Relaxed surfaces of La8SiTa7O31F (P1)

Miller indices refer to the conventional cell with roughly a = 9.4 Å, b = 11.1 Å, c = 9.6 Å, alpha = 54.8°, beta = 78.8°, gamma = 54.1°. A slab's termination, or an adsorbate's site, needn't be the most stable one. Unless it was free, the lattice is the bulk crystal's, which may come from another functional.

A (100) slab (2 F, 16 La, 62 O, 2 Si and 14 Ta atoms), relaxed in r2SCAN with the first 40 atoms held:
96
Lattice="9.616 0 0 -3.3116 9.085 0 0 0 28.7828" pbc="T T F"
O 5.262 1.933 11.936
Ta 3.391 2.874 11.857
O 1.522 3.5 11.936
Ta 0.051 4.93 11.93
O -1.315 6.383 11.873
Ta 6.44 7.242 11.9
Ta 6.508 0.409 11.967
O 4.615 8.005 11.995
O 7.549 1.399 13.237
O 2.782 1.553 13.231
La 6.567 3.737 13.172
O 1.025 6.002 13.16
La 0.047 8.292 13.168
O 5.908 6.04 13.289
La 3.423 6.204 13.256
La 0.321 1.632 13.386
O 4.055 3.864 13.443
O -2.458 8.362 13.481
O -0.652 3.966 13.554
O 2.443 8.545 13.559
O 6.003 2.707 15.224
O -0.43 7.252 15.25
O 4.255 7.118 15.273
O 1.014 2.514 15.479
La 3.435 2.751 15.463
O 2.52 5.094 15.491
La 6.662 0.395 15.56
La 0.115 4.89 15.577
O 7.271 5.051 15.63
La 6.635 7.388 15.554
O 4.113 0.493 15.658
O 9.075 0.658 15.74
Si 0.087 1.815 16.849
Ta 6.628 3.729 16.832
O 4.772 4.523 16.809
Ta 3.539 6.049 16.824
O 2.122 7.546 16.847
O 8.495 3.014 16.851
Ta 0.326 8.179 16.854
F -1.598 8.924 16.925
O 2.707 1.581 7.818
O 1.282 6.131 7.812
O 7.429 1.707 7.895
O -2.555 8.511 7.934
O 5.557 6.167 8.221
O -0.779 4.155 8.274
O 2.34 8.711 8.254
O 4.046 4.141 8.412
La 1.731 3.996 8.519
La 4.734 8.463 8.525
La 4.939 1.876 8.638
La -1.845 6.174 8.838
Ta 1.809 0.481 9.07
O -0.246 8.062 9.238
O 0.4 1.926 9.297
Ta 8.256 2.67 9.287
Ta 1.591 7.288 9.252
F 6.408 3.628 9.393
Si 4.629 5.363 9.435
O 3.447 6.569 9.544
O 0.863 5.596 10.296
O 7.437 1.047 10.352
O 3.061 1.654 10.356
O 5.914 5.944 10.537
O -2.531 8.627 10.641
O 3.991 4.401 10.815
O -1.245 3.687 11.016
O 1.866 8.322 11.024
O 6.027 2.037 17.745
O 4.896 7.174 17.731
O -0.388 6.537 17.767
O 1.295 2.584 17.9
O 9.099 0.888 18.22
O 2.593 5.383 18.364
O 3.811 0.141 18.469
O 6.965 4.72 18.47
O 3.8 2.791 19.337
O -2.537 7.481 19.344
O 3.339 9.017 19.334
Ta 5.267 8.305 19.363
Ta 5.238 1.317 19.479
Ta 2.031 3.666 19.467
O 0.178 4.546 19.504
Ta -1.248 5.925 19.539
La 8.555 2.521 20.003
La 2.105 7.052 20.238
La 2.115 0.216 20.299
La 5.221 4.708 20.293
O 6.238 2.517 20.538
O 4.518 6.947 20.486
O -0.226 7.093 20.618
O 1.317 2.415 20.676
O 9.167 0.354 20.765
O 2.732 4.829 20.835
O 4.444 0.371 20.916
O 7.467 5.03 20.93

A (010) slab (2 F, 16 La, 62 O, 2 Si and 14 Ta atoms), relaxed in r2SCAN with the first 39 atoms held:
96
Lattice="9.3618 0 0 -1.8768 9.4858 0 0 0 29.8926" pbc="T T F"
O 3.541 4.742 12.145
O 1.591 2.746 12.365
O 0.656 7.4 12.435
Ta -0.22 3.353 12.452
O 7.112 8.736 12.511
La 2.061 0.403 12.571
O 5.644 6.312 12.712
O 0.438 4.851 13.568
La 5.748 1.282 13.86
O 5.316 3.76 13.89
Ta 6.269 7.669 13.894
O 4.562 8.505 13.854
O 8.699 2.389 14.077
O 2.509 6.536 14.138
La 2.693 3.988 14.222
Ta 0.528 6.791 14.247
O 3.43 1.673 14.278
O 7.946 6.633 14.413
O 0.519 8.683 14.789
F 6.962 9.191 15.103
O 1.171 1.799 15.703
La 6.613 4.661 15.717
O 5.715 6.936 15.671
O 7.011 2.15 15.75
Si 8.805 2.159 15.835
O 4.752 0.165 16.006
Ta 2.871 0.846 15.993
O 3.842 4.86 16.151
O 0.972 6.197 16.163
La 3.444 7.316 16.254
O -0.434 3.754 16.418
O 3.589 2.24 17.189
O 8.669 1.243 17.285
La 7.125 8.236 17.386
O 7.772 5.903 17.504
O 0.412 9.173 17.454
Ta 0.172 5.21 17.645
O 5.733 3.869 17.749
La 6.023 1.352 17.757
F 2.201 5.579 7.929
O 7.014 5.219 8.105
O 4.09 6.966 8.241
O 0.777 7.536 8.337
La 1.906 0.466 8.465
O 1.118 2.648 8.479
Si 2.389 7.163 8.688
O 8.765 0.499 8.838
Ta 5.692 6.175 8.924
La 8.258 2.936 8.955
O 6.178 1.84 9.081
O 2.68 8.843 9.101
O 3.335 1.675 9.867
La 2.439 3.912 9.986
O 6.686 7.367 9.96
O 5.074 4.928 10.12
Ta 5.067 0.873 10.196
O 2.222 6.453 10.184
La -0.256 6.663 10.363
O -0.654 9.086 10.475
O 0.185 4.304 10.613
Ta 6.657 9.407 10.611
O 4.79 9.174 10.867
O 8.605 1.761 11.253
O 5.424 2.47 11.573
O 4.347 0.099 11.985
Ta 5.47 4.294 12.093
O 7.422 4.309 12.054
La 3.325 7.314 12.097
Ta 3.785 4.22 17.899
O 4.9 8.538 17.998
O 1.824 4.079 18.139
O 3.806 6.065 18.446
O 0.727 6.757 18.85
O 2.656 8.883 19.2
La 0.345 2.015 19.294
O -0.345 4.309 19.398
Ta 0.77 8.649 19.383
O -1.286 9.037 19.423
O 7.181 2.082 19.71
Ta 4.204 7.667 19.831
O 2.594 1.22 19.932
O 4.312 3.571 19.855
O 5.996 6.929 19.959
La 6.779 4.694 20.111
Ta 3.497 2.416 21.047
O 3.152 6.679 20.964
La 0.99 5.657 21.107
O 4.828 9.029 21.069
O 0.5 8.132 21.161
Ta 6.96 1.566 21.485
O 8.143 6.019 21.527
La 7.369 8.164 21.458
O 8.767 1.142 21.747
O 2.133 3.426 21.741
O 4.891 1.54 21.933
O 6.873 3.313 22.039

A (001) slab (2 F, 16 La, 62 O, 2 Si and 14 Ta atoms), relaxed in r2SCAN with the first 43 atoms held:
96
Lattice="9.3618 0 0 -2.8804 8.9595 0 0 0 30.5197" pbc="T T F"
La 6.176 0.534 12.105
O 2.588 4.947 12.399
O 8.822 0.214 12.468
O 0.813 2.958 12.617
O 4.283 7.397 12.624
Si 6.077 7.461 12.568
O -1.557 7.563 12.938
Ta 2.79 3.115 12.975
O 4.72 3.083 12.967
O 5.971 5.898 13.404
Ta 0.143 8.354 13.543
O 2.442 1.257 13.634
Ta 6.414 4.015 13.567
O 6.894 2.027 13.863
O 0.702 6.479 13.87
O -1.136 4.298 14.111
O 2.025 8.761 14.089
La -0.207 1.747 14.436
La 3.02 6.366 14.43
O 2.769 3.81 14.809
F 6.111 8.295 14.988
O 5.829 4 15.531
O -0.332 8.335 15.584
La 5.473 1.363 15.843
La -0.667 5.83 15.896
O 0.439 3.202 16.264
O 3.711 7.68 16.274
O 7.745 1.111 16.491
O 1.618 5.618 16.463
Ta 2.202 3.721 16.745
O 3.001 1.941 16.805
O 6.261 6.452 16.868
Ta 5.418 8.198 16.931
Ta 2.557 0.037 17.439
Ta 5.773 4.553 17.448
O 3.843 4.747 17.399
O 0.613 0.264 17.47
O 4.539 0.097 17.709
O 7.762 4.586 17.774
O 5.872 2.709 17.9
O -0.195 7.169 17.999
La -0.719 2.472 18.314
La 2.45 6.897 18.351
O 7.179 2.705 7.934
O 1.097 7.216 7.918
La 6.929 0.343 8.309
La 0.824 4.811 8.297
O 1.792 2.306 8.532
O 5.029 6.807 8.499
O 9.157 0.054 8.738
O 3.037 4.518 8.75
O 4.35 0.967 8.894
O 7.581 5.449 8.851
Ta 6.719 7.158 9.185
Ta 3.465 2.661 9.251
Ta 7.122 3.492 9.612
Ta 1 7.978 9.601
O -0.921 8.128 9.719
O 5.204 3.658 9.762
O -0.249 3.643 9.99
O 2.994 8.118 10.026
O 1.189 6.131 10.238
O 7.329 1.651 10.281
La 3.794 5.924 10.518
La 0.549 1.437 10.571
O 2.896 2.434 11.004
O 6.17 6.917 10.957
O 7.065 4.064 11.708
O 0.866 8.51 11.733
La -0.062 5.103 12.056
O 1.564 3.641 18.652
O 4.842 8.069 18.743
O 2.48 0.774 19.366
O 5.654 5.208 19.367
La 4.802 1.647 19.801
La -1.246 5.994 19.9
O 7.251 1.559 20.113
O -0.379 3.86 20.344
Si 1.506 4.034 20.305
O 2.652 8.415 20.293
O 1.242 5.711 20.404
O 3.236 4.266 20.524
Ta 4.576 8.671 20.904
O -0.012 0.082 21.077
Ta 1.893 0.653 21.125
Ta 4.985 4.965 21.086
O 1.466 2.59 21.219
O -0.637 7.699 21.348
O 4.366 6.752 21.533
O 5.379 3.119 21.574
O 6.783 5.19 21.784
O 3.532 0.837 21.985
La 7.609 2.9 22.022
La 1.539 7.463 22.208
O 6.981 0.486 22.487
F 1.31 5.957 23.741

A (111) slab (2 F, 16 La, 62 O, 2 Si and 14 Ta atoms), relaxed in r2SCAN with the first 38 atoms held:
96
Lattice="9.4112 0 0 -1.8611 9.4342 0 0 0 29.8279" pbc="T T F"
O -0.809 9.16 12.243
Ta 8.658 0.408 12.274
O 0.049 4.37 12.361
O 6.609 5.779 12.456
La -0.292 6.811 12.458
O 5.172 3.333 12.653
O -0.086 1.796 13.488
O 4.856 0.743 13.732
La 3.303 7.729 13.761
O 6.175 8.783 13.762
Ta 5.799 4.727 13.894
O 4.019 5.437 13.859
O 1.988 3.461 13.997
La 2.271 0.898 14.104
Ta 0.003 3.706 14.139
O 1.005 7.982 14.304
O 7.475 3.63 14.351
O 0.046 5.617 14.723
O 6.376 6.287 15.105
La 6.168 1.59 15.575
O 5.249 3.851 15.606
Si 0.517 6.941 15.684
O -0.939 7.958 15.692
Ta 6.544 8.18 15.659
O 4.505 8.509 15.706
O 2.188 6.631 15.949
O 3.31 1.795 16.032
O 0.478 3.16 16.05
La 2.951 4.322 16.052
O 8.57 0.675 16.333
La 6.67 5.13 17.302
O 0.085 6.277 17.267
F 1.3 8.754 17.313
O 7.328 2.815 17.407
Ta -0.298 2.175 17.532
O 6.259 7.582 17.454
O 5.233 0.918 17.653
La 3.546 7.787 17.725
O 2.036 2.242 7.772
O 0.193 4.417 8.162
O 4.171 3.863 8.288
Ta 2.046 3.956 8.402
La -0.547 6.88 8.362
O -1.307 8.992 8.35
O 6.748 2.447 8.528
O 2.285 5.967 8.786
O 6.36 6.874 8.75
La 5.894 9.417 8.816
Si 5.33 3.029 9.012
O 3.801 8.381 8.977
La 2.01 0.858 9.781
O 0.915 8.04 9.809
O 4.637 1.98 10.028
O 1.698 3.4 10.129
F 6.005 4.231 10.077
Ta 2.716 7.345 10.058
La 8.543 3.544 10.213
O 8.138 5.948 10.363
O 9.137 1.282 10.452
Ta 6.148 6.46 10.557
O 4.286 6.156 10.762
O 6.216 8.273 11.051
O 3.082 8.921 11.459
O 6.982 1.411 11.84
O 1.976 6.508 11.847
Ta 5.005 1.336 11.925
O 3.063 1.682 12.014
La 2.904 4.255 12.033
Ta 3.321 1.351 17.848
O 4.395 5.533 17.843
O 1.38 1.125 18.096
O 3.34 3.162 18.296
O 0.26 3.797 18.668
Ta 0.322 5.698 19.15
O 2.229 5.947 19.14
O 8.595 1.345 19.318
O 7.709 6.034 19.264
La 7.389 8.483 19.334
O 4.759 8.621 19.636
Ta 3.786 4.738 19.715
O 3.84 0.684 19.79
O 5.603 4.004 19.758
O 0.269 7.739 19.824
La 6.353 1.748 20.004
O 2.766 3.677 20.812
La 0.55 2.747 20.95
Ta 1.162 8.927 20.948
O 0.074 5.147 20.966
O 4.415 6.045 20.991
La 7.014 5.192 21.31
O 7.723 3.062 21.406
Ta 4.623 8.086 21.399
O 6.478 7.673 21.536
O 1.638 0.47 21.641
O 2.57 8.057 21.832
O 6.455 0.38 21.989
